Relaxed structures: amorphous Si48Al32B20 oxide

A learned potential made each cell by melting and quenching, and DFT then relaxed it at 0 K.

A cell of the glass, with its volume free (Al11B7O61Si17), relaxed in r2SCAN+rVV10:
96
Lattice="11.0951 0 0 0 11.0951 0 0 0 11.0951" pbc="T T T"
O 0.525 9.427 0.232
O 7.54 9.788 0.431
O 7.082 7.08 0.584
Si 0.11 3.643 0.721
O 9.846 2.775 0.773
Si 8.127 8.337 0.804
O 7.573 1.279 0.893
O 2.509 5.547 0.864
O 4.117 2.962 1.036
O 5.203 5.631 1.001
Si 8.241 2.756 1.063
O 2.537 0.37 1.156
Si 1.101 6.208 1.178
Al 3.767 10.178 1.336
O 5.318 10.886 1.325
O 1.286 2.843 1.44
Si 6.916 10.984 1.378
O 11.046 5.107 1.476
Al 3.835 4.714 1.567
Al 2.707 1.971 1.787
O 1.19 7.465 2.146
Al 6.283 6.486 2.181
O 8.204 8.225 2.438
O 2.996 9.042 2.373
O 8.039 3.194 2.613
B 2.138 8.164 2.906
O 7.385 10.674 2.903
O 5.243 7.515 3.101
O 3.726 4.391 3.227
O 7.136 5.528 3.261
O 3.123 1.523 3.382
Si 7.796 9.289 3.627
Si 8.105 4.371 3.733
O 9.615 4.998 3.858
O 1.257 4.854 3.957
O 10.09 0.536 4.088
O 10.796 2.794 4.268
O 2.08 7.888 4.264
B 5.428 8.099 4.316
B 10.995 1.495 4.397
Si 2.766 4.511 4.49
O 9.084 9.516 4.538
Si 10.927 4.396 4.563
O 6.606 8.762 4.58
Si 2.744 1.581 4.905
B 9.752 10.597 4.974
O 1.096 1.035 5.064
O 7.7 3.804 5.224
O 4.472 8.094 5.319
O 2.711 3.136 5.375
O 3.269 5.733 5.405
Si 3.044 7.33 5.436
O 3.538 0.566 5.843
O 10.931 4.765 6.138
O 10.134 10.677 6.268
O 10.707 7.429 6.489
Si 7.501 4.578 6.65
O 6.123 5.461 6.638
Al 0.492 0.359 6.669
O 8.606 5.752 6.748
Si 10.181 5.991 6.943
O 2.237 7.567 6.867
O 1.556 10.115 7.106
Al 0.71 8.494 7.325
Al 3.248 10.75 7.284
O 4.35 3.845 7.581
O 0.708 1.667 7.749
Si 5.03 5.277 7.79
O 7.424 3.589 7.948
O 4.084 6.531 7.923
B 2.736 6.844 8.213
O 4.251 9.748 8.23
O 2.945 1.128 8.355
Al 3.825 2.626 8.602
O 1.916 5.711 8.568
O 10.405 5.741 8.552
B 1.512 1.239 8.74
O 11.023 8.601 8.877
O 2.606 7.891 9.175
O 5.83 5.257 9.337
Al 6.724 3.648 9.543
Si 0.604 5.496 9.456
Si 3.889 8.831 9.505
O 1.116 0.72 9.883
O 5.241 2.583 9.878
O 3.012 3.115 10.071
O 5.088 7.991 10.143
O 0.449 4.124 10.275
Si 10.912 8.329 10.427
Al 5.731 6.498 10.628
B 4.144 2.885 10.748
O 0.559 6.758 10.698
O 3.277 9.783 10.71
O 7.55 3.704 11.042
O 9.436 8.024 11.033
Al 1.677 10.638 10.969

A cell of the glass, with its volume free (Al12B8O64Si17), relaxed in r2SCAN+rVV10:
101
Lattice="11.1929 0 0 0 11.1929 0 0 0 11.1929" pbc="T T T"
O 9.35 4.27 0.147
Si 6.405 8.622 0.135
O 11.176 6.653 0.3
B 1.93 3.312 0.424
Al 11.064 4.984 0.37
O 7.69 9.562 0.401
O 2.082 2.024 0.639
Al 3.185 0.689 0.827
O 10.378 1.629 0.942
O 10.004 10.479 0.859
O 2.517 4.408 0.959
B 10.632 0.383 1.36
O 4.631 1.426 1.4
O 5.545 8.454 1.43
Al 9.759 3.103 1.503
Si 8.682 9.903 1.627
O 10.958 4.346 2.003
O 3.858 6.31 2.173
O 2.876 10.807 2.35
O 0.344 0.15 2.394
Si 3.248 4.866 2.368
O 9.024 8.569 2.468
O 8.147 11.081 2.607
O 4.445 3.822 2.678
Al 5.071 7.402 2.686
Si 4.753 2.246 2.785
O 8.688 2.826 2.799
O 1.082 8.724 2.876
Si 1.38 10.306 3.004
Al 7.735 1.385 3.304
O 6.154 1.948 3.456
O 2.081 4.878 3.483
Al 0.369 4.923 3.594
O 6.386 6.626 3.572
O 0.011 6.81 3.731
O 3.569 1.689 3.827
B 1.134 7.68 3.77
O 4.356 8.564 3.761
Al 9.78 8.022 3.872
Si 3.339 0.125 3.98
Al 9.049 3.461 4.461
O 1.897 10.739 4.495
O 10.647 3.993 4.691
O 2.119 7.589 4.693
B 4.851 9.307 4.721
O 7.897 4.692 4.761
Si 7.287 6.144 4.764
O 4.57 10.662 4.778
O 10.488 9.3 4.851
O 8.436 1.798 4.964
O 8.573 7.271 5.023
B 2.61 6.684 5.584
O 5.623 8.762 5.749
O 1.771 5.718 6.061
O 3.86 6.778 6.129
B 10.483 9.83 6.092
O 6.814 0.611 6.237
B 7.934 1.405 6.181
O 6.515 6.316 6.24
O 2.847 3.585 6.451
Si 5.31 7.371 6.483
O 10.991 11.027 6.467
B 1.937 4.53 6.694
Al 9.056 7.474 6.743
O 2.085 1.032 6.869
O 10.085 6.127 6.967
O 4.585 1.726 7.143
O 9.835 9.062 7.077
O 8.576 1.838 7.291
Si 3.077 2.218 7.374
Si 5.727 0.643 7.471
Si 0.75 0.463 7.63
O 0.972 4.377 7.724
O 5.139 10.365 7.747
Si 10.998 5.537 8.105
O 5.44 7.652 8.137
O 8.071 7.866 8.168
O 0.062 1.671 8.449
O 1.147 10.45 8.647
O 6.532 1.141 8.784
Si 8.157 1.249 8.777
Si 4.861 9.152 8.765
Al 9.124 9.312 8.766
O 2.645 2.633 8.865
O 3.279 8.953 8.855
O 10.203 4.429 9.018
O 0.549 6.661 8.977
O 8.762 10.973 8.977
Al 0.944 3.017 9.061
Al 7.087 6.728 9.09
O 7.682 5.083 9.2
Si 2.175 9.797 9.728
O 8.505 2.49 9.765
Si 8.782 4.077 9.786
O 10.043 8.461 9.901
O 5.61 9.418 10.131
Si 0.169 7.662 10.265
O 1.384 8.671 10.571
O 0.874 3.745 10.692
O 6.82 7.21 10.677
O 2.9 10.841 10.683

A cell of the glass, with its volume free (Al12B8O66Si18), relaxed in r2SCAN+rVV10:
104
Lattice="10.9525 0 0 0 10.9525 0 0 0 10.9525" pbc="T T T"
O 3.319 1.219 0.111
Al 10.942 9.692 0.097
O 9.312 1.957 0.21
O 3.938 3.873 0.248
Al 8.888 3.642 0.323
O 1.283 4.762 0.323
O 7.14 3.631 0.433
O 0.852 0.305 0.504
Si 6.274 6.969 0.539
O 5.858 1.325 0.64
B 1.09 3.439 0.559
O 2.148 6.919 0.715
O 7.729 6.357 0.922
B 1.89 8.21 1.039
B 1.424 5.832 1.127
O 6.049 8.451 1.081
O 5.172 5.988 1.23
O 2.783 9.186 1.202
O 0.485 8.499 1.336
Si 6.5 2.621 1.49
Si 4.476 4.603 1.581
O 0.704 2.947 1.831
O 9.411 4.549 1.908
Al 6.105 9.947 1.857
Al 0.653 1.077 2.179
O 7.665 10.489 2.214
O 5.341 3.44 2.312
O 0.675 5.923 2.311
Si 8.429 5.882 2.282
O 3.104 4.867 2.383
O 7.602 2.121 2.538
O 4.634 10.522 2.5
Si 3.113 10.015 2.638
O 10.007 0.848 2.725
Al 10.876 7.527 2.741
O 2.005 0.221 2.852
Si 8.414 0.767 2.929
O 9.247 7.135 2.852
Al 10.905 4.395 3.108
O 7.302 5.37 3.322
O 3.103 8.838 3.758
Si 2.745 5.031 3.955
O 0.805 8.197 4.047
O 1.454 4.031 4.213
O 2.571 6.561 4.3
B 2.213 7.937 4.364
O 8.135 0.608 4.523
O 10.11 4.954 4.576
O 4.08 4.558 4.717
B 7.347 5.168 4.673
O 10.12 9.914 5.147
O 4.986 1.999 5.161
O 6.664 4.076 5.157
O 2.65 1.876 5.302
Si 5.171 3.564 5.329
O 7.564 9.092 5.382
Si 8.607 10.3 5.384
O 8.002 6.003 5.514
B 3.819 1.382 5.702
Al 1.41 2.946 5.798
Al 0.239 8.675 5.761
Si 9.604 5.813 5.877
O 2.094 8.264 5.9
O 10.336 7.217 6.146
O 0.086 1.982 6.308
O 4.714 8.752 6.465
O 3.95 0.43 6.64
Al 6.488 8.581 6.6
O 8.735 0.081 6.946
O 2.152 4.16 6.855
Si 3.351 8.001 6.882
O 4.851 3.963 6.991
Al 10.533 0.644 7.227
O 3.544 6.444 7.197
O 0.578 9.978 7.228
O 6.621 1.758 7.341
O 9.648 4.96 7.274
Si 3.438 4.842 7.446
O 6.567 7.249 7.617
O 6.437 10.094 7.598
Al 4.616 10.308 7.757
Si 7.372 0.462 7.851
Al 6.131 3.204 8.087
O 3.018 9.09 8.135
O 7.342 4.286 8.47
Si 1.56 9.833 8.529
Si 8.777 5.038 8.654
B 7.03 6.918 8.832
O 10.331 0.866 8.944
O 2.003 0.381 8.994
O 8.353 6.584 9.003
O 3.606 4.703 9.051
O 4.876 0.026 9.365
O 7.758 0.693 9.385
O 4.907 2.697 9.429
O 0.9 9.035 9.733
B 4.114 3.813 9.896
O 9.564 4.44 9.914
O 6.131 6.93 9.885
Si 9.225 0.741 10.124
Si 1.837 1.114 10.42
Si 4.782 1.222 10.38
O 1.309 2.634 10.433
O 9.365 10.243 10.841
